Relaxed structures: Si0.65625Ge0.34375/Si0.28125Ge0.71875 on Si0.5Ge0.5(001)

Each layer is strained to the substrate's lattice, and an alloy is one quasirandom cell.

A superlattice of the two layers (Ge52Si44), relaxed in r2SCAN:
96
Lattice="7.8362 0 0 0 7.8362 0 0 0 33.2507" pbc="T T T"
Si 3.886 0.006 0.681
Ge 3.937 3.916 0.667
Ge 7.819 3.932 0.664
Si 0.034 7.824 0.67
Si 1.965 0.017 2.041
Ge 5.873 7.835 2.009
Ge 1.962 3.9 2.087
Si 5.876 3.919 2.057
Si 1.987 1.923 3.428
Ge 5.848 1.973 3.433
Ge 1.964 5.915 3.464
Ge 5.873 5.862 3.453
Ge 0.031 1.93 4.802
Si 3.888 1.955 4.822
Si 7.835 5.904 4.825
Si 3.92 5.879 4.852
Si 3.915 0.006 6.172
Ge 0.011 3.942 6.191
Si 3.907 3.91 6.176
Si 0.002 7.814 6.186
Si 5.876 0.021 7.496
Si 5.853 3.897 7.529
Si 1.959 7.829 7.522
Si 1.984 3.925 7.555
Si 5.899 1.945 8.854
Si 1.938 1.952 8.855
Si 1.965 5.884 8.883
Ge 5.869 5.893 8.883
Si 0.001 1.933 10.208
Ge 3.918 1.93 10.215
Si 0.029 5.902 10.236
Si 3.888 5.906 10.243
Si 0.032 0.006 11.583
Ge 3.937 3.942 11.608
Ge 7.818 3.911 11.585
Si 3.886 7.815 11.601
Ge 5.874 7.826 12.932
Si 1.963 0.022 12.961
Ge 1.955 3.894 13.018
Si 5.882 3.926 12.988
Si 1.987 1.918 14.361
Ge 5.847 1.969 14.35
Ge 1.953 5.919 14.382
Ge 5.883 5.865 14.389
Ge 0.023 1.917 15.73
Si 3.895 1.965 15.741
Si 0.005 5.916 15.77
Si 3.911 5.867 15.761
Ge 0.012 3.933 17.098
Si 3.904 3.916 17.084
Ge 3.915 7.835 17.138
Si 0.002 7.821 17.153
Si 1.934 0.017 18.512
Ge 1.986 3.898 18.513
Ge 5.849 3.92 18.483
Si 5.901 7.834 18.492
Si 1.958 1.932 19.879
Ge 5.876 1.929 19.886
Ge 1.934 5.904 19.905
Ge 5.901 5.907 19.904
Ge 0.03 1.95 21.29
Ge 3.886 1.941 21.292
Si 0.003 5.886 21.304
Ge 3.915 5.892 21.309
Ge 0.004 3.947 22.688
Ge 3.914 3.918 22.715
Ge 0.031 7.806 22.725
Ge 3.887 7.834 22.751
Ge 1.949 3.933 24.141
Ge 5.887 3.929 24.136
Si 1.958 7.822 24.142
Ge 5.878 7.826 24.138
Ge 1.955 1.929 25.521
Ge 5.882 1.955 25.545
Ge 1.959 5.909 25.575
Ge 5.877 5.882 25.6
Ge 0.005 1.922 26.966
Ge 3.913 1.976 26.965
Si 0.01 5.913 26.969
Si 3.908 5.865 26.971
Ge 0.009 3.944 28.319
Si 3.909 3.947 28.327
Si 0.006 7.812 28.364
Ge 3.913 7.809 28.372
Si 1.93 0.013 29.735
Ge 1.981 3.905 29.739
Ge 5.856 3.935 29.718
Si 5.907 7.823 29.707
Si 1.959 1.932 31.097
Ge 5.878 1.922 31.093
Ge 1.927 5.907 31.136
Ge 5.91 5.918 31.143
Ge 0.027 1.93 32.509
Ge 3.891 1.922 32.506
Ge 3.912 5.918 32.537
Si 0.007 5.905 32.554
